Relaxed structures: amorphous La35Ti35Nb30 oxide

A learned potential made each cell by melting and quenching, and DFT then relaxed it at 0 K.

A cell of the glass, with its volume free (La12Nb10O67Ti12), relaxed in r2SCAN+rVV10:
101
Lattice="11.1107 0 0 0 11.1107 0 0 0 11.1107" pbc="T T T"
O 9.737 1.434 0.064
O 1.362 1.785 0.535
O 7.389 2.909 0.689
Nb 2.747 3.128 1.037
La 8.562 5.348 0.969
O 8.426 7.851 0.952
La 11.089 10.706 1.012
O 0.529 6.504 1.058
O 5.302 6.866 1.285
Ti 4.141 0.088 1.459
O 4.782 3.829 1.514
O 10.391 3.688 1.699
O 8.167 10.233 1.663
O 5.802 1.024 1.85
Ti 3.984 5.67 1.831
O 2.326 10.535 2.047
O 5.023 9.684 2.099
O 3.296 1.74 2.24
O 2.34 4.484 2.274
O 3.161 7.19 2.599
Ti 4.925 8.027 2.694
Ti 7.156 0.331 2.808
Nb 8.681 8.514 2.769
O 9.481 6.646 2.887
O 0.124 0.709 3.014
O 10.371 9.214 2.979
O 8.279 1.592 3.332
La 0.951 6.311 3.332
O 6.795 7.936 3.26
O 7.677 4.855 3.365
La 5.836 3.375 3.626
O 4.727 5.462 3.624
Nb 1.919 0.401 3.67
La 10.343 2.606 4.049
O 7.745 10.093 4.179
O 6.156 1.096 4.441
O 3.723 0.084 4.469
O 1.642 2.17 4.453
O 10.336 4.936 4.536
Nb 8.728 5.847 4.558
O 4.818 8.074 4.634
O 8.758 7.879 4.852
O 1.408 10.349 5.027
Nb 6.653 8.792 5.211
O 0.642 7.518 5.253
Ti 4.966 6.073 5.403
Ti 7.739 1.389 5.546
O 3.959 2.61 5.53
O 1.781 4.758 5.539
O 8.089 3.097 5.551
La 10.44 9.521 5.608
O 6.732 6.88 5.827
O 9.453 0.77 5.87
Nb 4.684 0.934 5.851
O 5.742 4.492 5.864
Ti 2.092 3.144 6.017
O 5.506 10.086 5.976
La 3.229 8.917 6.327
O 3.632 6.565 6.414
O 0.185 2.699 6.529
O 8.947 5.708 6.56
O 6.431 1.338 6.902
O 7.515 9.056 6.961
La 0.504 6.224 7.081
Ti 8.167 7.284 7.319
O 3.763 0.315 7.413
O 9.858 8.08 7.615
O 1.31 8.64 7.627
Nb 10.378 1.514 7.703
La 7.039 4.075 7.714
O 10.831 10.783 7.813
O 2.601 3.014 7.891
O 4.518 8.738 8.285
O 8.754 2.056 8.463
O 7.273 6.445 8.547
La 5.937 10.431 8.523
O 4.829 4.739 8.726
O 2.133 5.701 8.796
Nb 0.075 9.041 8.981
Ti 3.194 4.235 9.141
O 0.296 1.999 9.174
La 2.467 0.904 9.375
O 6.445 2.544 9.513
O 0.161 7.234 9.6
La 5.028 7.041 9.783
O 6.679 8.761 10.068
O 1.121 10.151 10.095
O 9.549 4.108 10.243
O 9.65 9.523 10.232
Ti 8.034 1.813 10.341
O 7.469 0.126 10.351
O 3.76 2.823 10.456
Nb 1.622 6.442 10.68
O 2.76 7.807 10.736
O 4.132 0.037 10.824
O 1.365 4.12 10.769
O 6.548 5.139 10.793
Ti 5.844 3.553 10.98
Ti 8.017 9.428 10.999
Nb 10.837 3.085 11.095
O 3.426 5.349 11.106

A cell of the glass, with its volume free (La12Nb10O67Ti12), relaxed in r2SCAN+rVV10:
101
Lattice="11.1228 0 0 0 11.1228 0 0 0 11.1228" pbc="T T T"
Ti 7.944 10.176 0.01
O 11.113 5.136 0.118
O 6.546 9.043 0.14
O 0.042 2.344 0.425
O 5.311 3.034 0.563
O 4.346 7.411 0.649
Nb 0.331 0.34 0.731
O 0.221 9.468 0.837
O 6.894 0.461 1.014
Nb 3.665 1.881 1.079
Ti 6.94 4.032 1.093
O 9.495 7.039 1.268
O 2.224 0.622 1.365
O 8.868 4.093 1.363
Ti 10.119 5.315 1.646
La 6.882 7.338 1.671
O 8.577 9.463 1.714
O 2.355 3.273 1.791
O 1.657 6.319 1.996
Ti 10.124 8.609 1.952
Nb 3.5 7.13 2.235
O 4.87 10.364 2.265
O 10.945 0.691 2.505
O 6.64 5.147 2.547
O 0.115 4.203 2.716
Nb 6.273 0.625 2.837
O 6.853 2.552 2.769
O 3.836 5.303 2.765
O 4.444 1.771 2.862
Nb 1.891 4.764 3.092
O 2.67 8.597 3.085
La 9.345 2.471 3.168
O 5.04 7.744 3.321
O 8.094 0.494 3.462
O 9.381 5.636 3.537
O 10.382 8.359 3.715
Ti 4.459 9.54 3.846
La 1.819 1.185 3.931
O 7.757 7.923 4.012
La 5.4 3.994 4.076
O 5.998 10.553 4.401
O 2.752 3.546 4.618
O 1.776 5.915 4.615
O 3.058 10.549 4.622
O 0.028 2.378 4.743
Nb 8.77 6.652 4.877
La 1.25 8.214 5.018
La 8.573 10.023 4.975
O 11.004 10.627 5.055
O 8.818 3.277 5.418
O 7.398 5.605 5.6
O 4.357 5.526 5.737
O 4.113 8.791 5.952
O 6.243 2.898 6.073
O 10.363 6.9 6.078
Ti 10.437 3.037 6.221
Nb 2.732 4.766 6.19
O 1.921 0.791 6.545
O 0.683 4.324 6.519
Ti 3.266 10.301 6.638
O 4.616 0.705 6.679
O 7.967 8.349 6.713
Ti 0.223 11.002 6.73
La 5.75 7.222 6.829
O 7.388 11.085 6.896
Ti 7.681 4.093 7.004
O 1.417 9.474 7.02
O 1.925 6.388 7.15
Nb 6.215 1.436 7.255
O 10.539 1.595 7.33
Ti 10.96 5.775 7.39
O 9.5 4.639 7.566
O 9.902 10.158 7.605
O 3.277 3.833 7.691
O 7.848 2.543 7.974
O 6.499 5.062 7.971
Ti 7.784 9.558 8.11
O 3.486 10.426 8.433
O 6.135 8.961 8.462
La 2.75 1.556 8.627
O 4.173 6.815 8.712
O 5.369 2.117 8.911
O 0.228 6.765 8.898
Nb 2.321 6.737 9.099
O 0.694 3.303 9.2
La 11.062 9.169 9.429
La 9.605 2.008 9.52
O 7.225 0.186 9.596
La 4.904 4.575 9.649
O 8.686 9.089 9.738
O 0.918 0.276 9.912
O 2.192 8.344 9.956
La 4.487 9.337 10.216
O 2.504 5.329 10.291
Ti 6.285 1.49 10.542
O 2.978 2.842 10.57
O 7.594 2.715 10.73
O 4.456 0.657 10.933
Nb 1.193 3.738 10.88
O 9.619 0.198 11.059
O 6.594 5.402 11.122

A cell of the glass, with its volume free (La12Nb10O67Ti12), relaxed in r2SCAN+rVV10:
101
Lattice="10.9967 0 0 0 10.9967 0 0 0 10.9967" pbc="T T T"
O 0.64 0.545 0.181
O 4.227 4.975 0.167
O 6.987 5.008 0.385
O 5.388 9.864 0.662
Ti 2.423 0.626 0.79
La 8.578 3.173 0.779
O 2.622 2.646 0.867
O 2.5 9.762 0.878
O 6.114 2.626 1.006
Ti 2.665 6.346 0.96
Ti 9.864 10.896 1.07
O 10.293 4.789 1.269
Nb 6.115 6.394 1.294
O 1.374 7.413 1.644
O 8.103 10.546 1.614
O 7.417 7.544 1.831
O 4.253 7.239 1.92
Nb 4.204 9.286 1.885
O 3.765 0.425 2.23
O 9.852 1.634 2.161
O 10.725 9.845 2.332
O 2.642 4.946 2.509
La 5.978 0.925 2.642
Ti 2.218 3.188 2.645
O 1.446 1.142 2.707
O 8.305 4.166 2.927
O 5.869 5.292 3.02
Ti 0.719 8.416 3.138
O 10.188 7.496 3.308
O 5.378 9.534 3.279
O 2.579 9.549 3.535
La 8.465 9.09 3.616
Ti 10.764 1.604 3.725
O 0.692 3.36 3.746
La 10.289 5.249 3.722
O 3.188 2.592 4.054
Nb 2.762 0.345 4.164
Ti 7.091 4.417 4.166
La 3.994 5.941 4.296
O 1.895 7.135 4.266
O 7.155 0.033 4.521
O 9.655 0.281 4.57
O 6.685 2.63 4.566
O 4.486 0.576 4.734
O 6.797 7.856 4.834
O 9.531 2.67 5.043
O 0.538 9.074 5.018
O 1.168 1.147 5.172
O 8.354 5.313 5.236
Nb 8.111 1.424 5.433
O 4.084 8.043 5.404
Nb 2.261 8.355 5.724
Ti 2.032 2.862 5.792
O 2.981 4.491 5.944
O 5.91 5.325 5.869
La 5.552 9.785 5.945
O 8.985 8.194 6.039
O 10.976 6.029 6.058
O 2.673 10.275 6.135
Nb 7.214 6.792 6.297
La 10.721 10.577 6.633
O 0.721 3.647 6.777
O 8.281 0.158 6.904
O 2.914 1.972 7.055
O 7.543 2.498 7.06
O 2.343 7.042 7.119
Ti 10.111 7.255 7.101
La 5.088 3.2 7.225
Ti 1.588 5.311 7.315
La 9.479 4.092 7.352
O 6.197 7.819 7.48
O 4.994 0.592 7.639
O 8.594 6.318 7.712
O 0.083 8.592 7.896
O 9.97 1.663 8.04
Nb 3.289 0.118 8.235
O 3.511 9.316 8.429
O 1.113 0.117 8.543
O 0.264 5.701 8.547
O 2.85 4.833 8.602
Nb 8.064 1.215 8.735
O 5.795 4.762 8.812
La 4.391 6.84 8.818
O 7.283 10.677 9.243
Ti 0.148 1.379 9.503
O 7.024 2.532 9.585
O 4.193 2.823 9.588
O 1.081 2.901 9.587
O 9.401 4.234 9.779
O 3.168 0.577 10.082
Ti 2.618 3.718 10.169
La 0.968 8.869 10.164
O 9.328 1.295 10.364
Nb 5.604 3.745 10.492
Nb 10.633 5.442 10.525
O 2.818 7.336 10.452
O 10.099 7.163 10.558
O 5.847 7.307 10.654
La 7.566 8.97 10.734
O 9.802 9.751 10.672
O 1.572 5.102 10.976

A cell of the glass, with its volume free (La12Nb10O67Ti12), relaxed in r2SCAN+rVV10:
101
Lattice="11.0237 0 0 0 11.0237 0 0 0 11.0237" pbc="T T T"
O 8.163 6.179 0.108
O 9.765 1.614 0.177
Nb 6.187 6.931 0.234
Ti 8.962 4.573 0.315
O 5.613 5.104 0.362
O 4.365 7.587 0.369
O 5.003 2.362 0.498
O 1.626 1.698 0.743
O 6.545 10.726 0.92
Nb 7.651 1.217 0.993
Nb 3.489 1.305 1.112
O 7.792 3.294 1.119
O 1.802 7.927 1.176
Ti 0.174 6.571 1.272
O 0.294 10.43 1.407
Nb 10.921 1.309 1.589
Ti 3.114 6.599 1.588
O 1.511 5.582 2.048
O 6.488 7.447 2.041
O 3.499 10.733 2.049
O 9.574 5.285 2.066
O 8.981 0.571 2.26
La 5.577 3.704 2.386
O 10.541 7.798 2.422
O 3.484 2.482 2.639
O 10.739 2.992 2.556
O 6.605 1.466 2.741
O 3.944 5.394 2.835
La 5.376 9.542 2.879
O 3.664 7.816 3.103
La 8.482 7.308 3.224
La 1.586 9.326 3.165
O 0.393 0.595 3.588
O 7.607 9.675 3.644
Nb 9.507 4.064 3.747
O 7.563 4.793 3.67
La 1.917 3.951 3.827
Ti 7.783 0.645 3.906
O 8.863 2.168 4.31
O 10.7 5.31 4.284
O 1.988 6.339 4.596
Ti 3.68 6.448 4.571
O 3.493 9.987 4.776
Ti 10.447 1.145 4.982
O 6.494 0.321 5.226
O 0.135 2.867 5.159
O 6.034 2.932 5.23
O 3.933 4.604 5.327
O 0.692 8.733 5.269
O 9.06 10.879 5.362
O 8.687 7.935 5.493
Nb 6.915 4.532 5.602
O 8.845 4.51 5.708
O 5.911 8.894 5.655
Nb 7.747 9.477 5.847
O 6.115 6.198 5.955
O 3.797 7.457 6.166
La 0.122 6.531 6.344
Nb 4.126 9.371 6.357
O 0.27 0.487 6.528
O 1.625 4.538 6.463
Ti 5.782 1.487 6.602
O 2.362 2.234 6.63
Ti 0.667 9.694 6.751
Ti 3.37 3.959 6.973
O 9.611 2.577 7.174
Nb 0.58 2.902 7.172
O 4.727 10.999 7.317
O 2.414 9.631 7.438
O 7.073 4.128 7.454
O 7.063 1.331 7.707
O 4.643 2.65 7.701
O 9.164 6.109 7.701
Ti 5.305 6.702 7.665
O 10.647 8.681 7.721
O 7.783 9.636 7.721
Ti 8.96 4.313 7.813
O 4.195 5.33 8.036
O 10.896 4.428 8.202
O 4.728 8.397 8.332
O 1.433 6.538 8.466
La 2.639 0.88 8.616
O 0.507 1.772 8.722
La 9.304 0.908 8.767
O 2.32 3.621 8.893
O 6.4 6.339 9.043
La 8.778 7.789 9.166
La 5.987 3.636 9.544
La 6.018 10.452 9.535
O 8.542 3.901 9.595
Nb 1.32 5.042 9.573
La 2.68 8.127 9.656
O 1.278 10.022 9.829
O 7.347 1.378 10.147
O 9.441 9.973 10.184
O 3.927 0.267 10.39
O 6.859 8.479 10.393
O 10.822 7.618 10.667
O 2.539 5.828 10.771
O 10.846 4.958 10.881
Ti 10.992 9.465 10.892

A cell of the glass, with its volume free (La11Nb11O66Ti11), relaxed in r2SCAN+rVV10:
99
Lattice="11.0402 0 0 0 11.0402 0 0 0 11.0402" pbc="T T T"
Ti 1.708 0.356 0.074
O 4.5 2.735 0.068
O 10.793 6.835 0.067
O 6.943 6.755 0.434
Ti 7.459 0.214 0.65
O 1.233 9.805 0.81
Nb 6.16 3.505 0.877
O 7.945 4.154 1.123
Ti 10.172 1.98 1.185
O 3.879 0.509 1.291
O 0.958 1.544 1.497
O 2.168 6.978 1.506
O 2.503 4.047 1.597
O 8.976 0.691 1.806
O 5.269 4.945 1.787
O 9.102 6.268 1.938
Ti 3.576 5.781 2.064
O 6.439 10.822 2.181
O 5.732 2.35 2.349
Nb 6.5 6.888 2.285
O 4.718 7.406 2.325
O 10.18 3.252 2.459
La 1.676 8.867 2.868
O 10.324 8.853 2.913
Nb 4.733 0.49 2.996
Ti 8.608 4.375 2.96
O 7.562 8.179 3.047
Nb 1.75 2.639 3.079
O 7.013 5.532 3.521
O 0.701 6.687 3.529
Nb 9.984 7.033 3.53
O 3.467 2.207 3.604
La 8.49 10.187 3.685
O 3.166 10.653 3.72
O 3.564 5.46 3.784
O 7.97 3.195 4.108
O 0.788 1.409 4.208
O 1.225 3.958 4.221
O 9.711 5.177 4.202
O 5.481 9.784 4.17
La 5.469 3.804 4.354
O 5.658 1.276 4.724
La 10.199 3.043 5.247
O 9.37 7.657 5.309
O 1.234 8.185 5.408
O 8.356 0.83 5.461
O 10.369 10.157 5.521
O 5.779 7.145 5.609
La 2.124 5.68 5.657
Nb 5.352 9.043 5.776
La 1.912 0.135 5.894
O 4.019 4.169 6.21
O 7.337 9.051 6.241
Ti 7.531 7.125 6.289
Nb 6.622 1.127 6.363
O 3.543 9.215 6.37
O 8.472 5.484 6.535
Nb 10.9 8.522 6.583
Ti 9.48 0.114 6.896
O 6.209 2.871 6.867
O 0.39 4.601 6.861
O 5.588 10.701 6.935
O 10.9 1.179 7.013
O 2.595 1.916 7.208
Ti 4.06 2.921 7.557
O 9.499 3.337 7.634
O 3.086 6.762 7.609
Ti 9.837 5.26 7.652
O 10.611 7.041 7.741
O 1.194 9.432 7.709
O 7.901 0.715 7.913
O 9.552 9.597 7.895
O 7.055 7.111 8.003
Ti 3.021 8.452 8.112
O 5.016 1.621 8.724
La 0.586 2.64 8.767
O 4.693 8.452 8.789
La 7.122 9.41 8.834
O 3.595 4.03 8.873
La 5.052 6.046 8.985
La 7.845 2.933 9.119
O 9.125 5.158 9.487
O 1.907 7.887 9.709
O 3.115 10.779 9.878
O 0.372 0.392 9.963
O 8.713 7.836 10.031
La 10.713 9.185 9.999
O 6.264 4.339 10.091
O 1.277 4.694 10.108
Nb 4.543 0.818 10.351
O 2.266 2.144 10.35
O 9.871 2.551 10.567
O 8.517 10.334 10.592
O 5.892 10.581 10.552
Ti 2.964 3.766 10.788
Nb 1.602 6.441 10.796
O 3.541 5.71 10.888
O 6.97 1.835 11.028
Nb 8.833 6.308 10.963

A cell of the glass, with its volume free (La12Nb10O67Ti12), relaxed in r2SCAN+rVV10:
101
Lattice="11.1699 0 0 0 11.1699 0 0 0 11.1699" pbc="T T T"
O 5.083 9.498 0.226
La 4.243 0.643 0.465
Nb 8.273 0.985 0.484
Ti 0.79 11.074 0.543
O 1.942 1.221 0.901
O 10.362 0.884 0.982
O 0.532 7.061 1.074
O 8.608 7.337 1.152
O 3.716 7.381 1.524
La 6.347 3.879 1.552
O 8.432 2.449 1.723
O 7.76 10.74 1.654
O 0.031 3.59 1.848
O 8.875 5.045 1.843
Nb 10.905 5.586 1.94
O 0.937 10.138 2.148
O 4.872 2.147 2.234
O 6.393 6.335 2.245
O 4.241 4.798 2.751
Ti 10.022 2.313 2.857
Ti 8.157 6.53 2.919
O 1.195 5.513 3.102
Nb 4.553 6.517 3.089
La 1.39 7.971 3.202
O 0.293 1.364 3.376
O 10.14 6.749 3.361
O 3.094 9.871 3.623
Ti 1.538 0.029 3.656
O 2.901 1.302 3.832
O 5.599 0.161 3.926
O 8.742 1.588 4.133
Nb 4.754 1.955 4.105
O 5.353 8.569 4.074
La 7.87 10.547 4.059
La 1.594 3.424 4.167
O 10.118 3.674 4.173
O 7.892 7.918 4.2
O 8.09 5.19 4.333
O 6.409 3.009 4.369
O 3.18 6.96 4.376
Ti 8.29 3.354 4.821
O 5.684 6.247 4.786
Nb 4.443 9.993 4.89
O 3.88 3.321 5.117
O 1.021 10.366 5.125
O 9.569 9.703 5.359
Ti 6.553 7.699 5.503
O 0.611 7.795 5.547
La 9.991 6.243 5.725
O 0.67 1.946 5.904
O 1.108 4.908 6.028
O 6.459 9.643 5.987
O 4.541 0.753 6.062
La 5.541 4.53 6.275
O 3.71 9.354 6.512
Nb 10.954 9.404 6.469
O 8.082 3.563 6.566
O 7.821 6.901 6.759
La 2.768 7.203 6.756
O 5.379 7.224 7.174
Ti 0.809 1.511 7.517
O 2.501 2.67 7.608
O 10.127 8.133 7.562
O 10.633 11.12 7.627
Ti 3.911 1.347 7.676
Ti 6.276 10.356 7.734
O 2.298 0.26 7.754
O 7.272 0.581 7.841
Nb 1.458 4.434 7.807
O 3.482 5.027 7.814
O 5.132 2.793 7.995
O 1.393 8.982 8.012
O 0.041 3.224 8.236
O 0.962 6.164 8.321
O 6.478 5.093 8.461
Nb 6.789 6.908 8.453
O 4.624 10.877 8.63
O 6.88 8.992 8.746
La 7.478 2.798 8.817
Nb 2.843 9.865 8.818
Ti 10.135 0.05 9.437
Nb 3.886 3.742 9.443
O 3.472 8.079 9.351
O 0.542 0.937 9.739
O 8.501 6.935 9.654
O 3.683 1.892 9.803
La 11.041 7.571 9.785
O 2.086 4.182 9.872
O 9.278 1.83 9.97
O 8.493 10.707 10.266
O 5.839 7.11 10.366
O 10.887 9.822 10.446
O 2.415 10.284 10.562
O 7.661 4.332 10.738
La 0.225 2.953 10.787
O 4.833 4.259 10.864
O 10.425 5.29 10.922
O 6.604 1.627 11.038
Ti 4.359 7.919 10.999
Ti 8.666 5.714 11.144
La 7.431 8.915 11.167
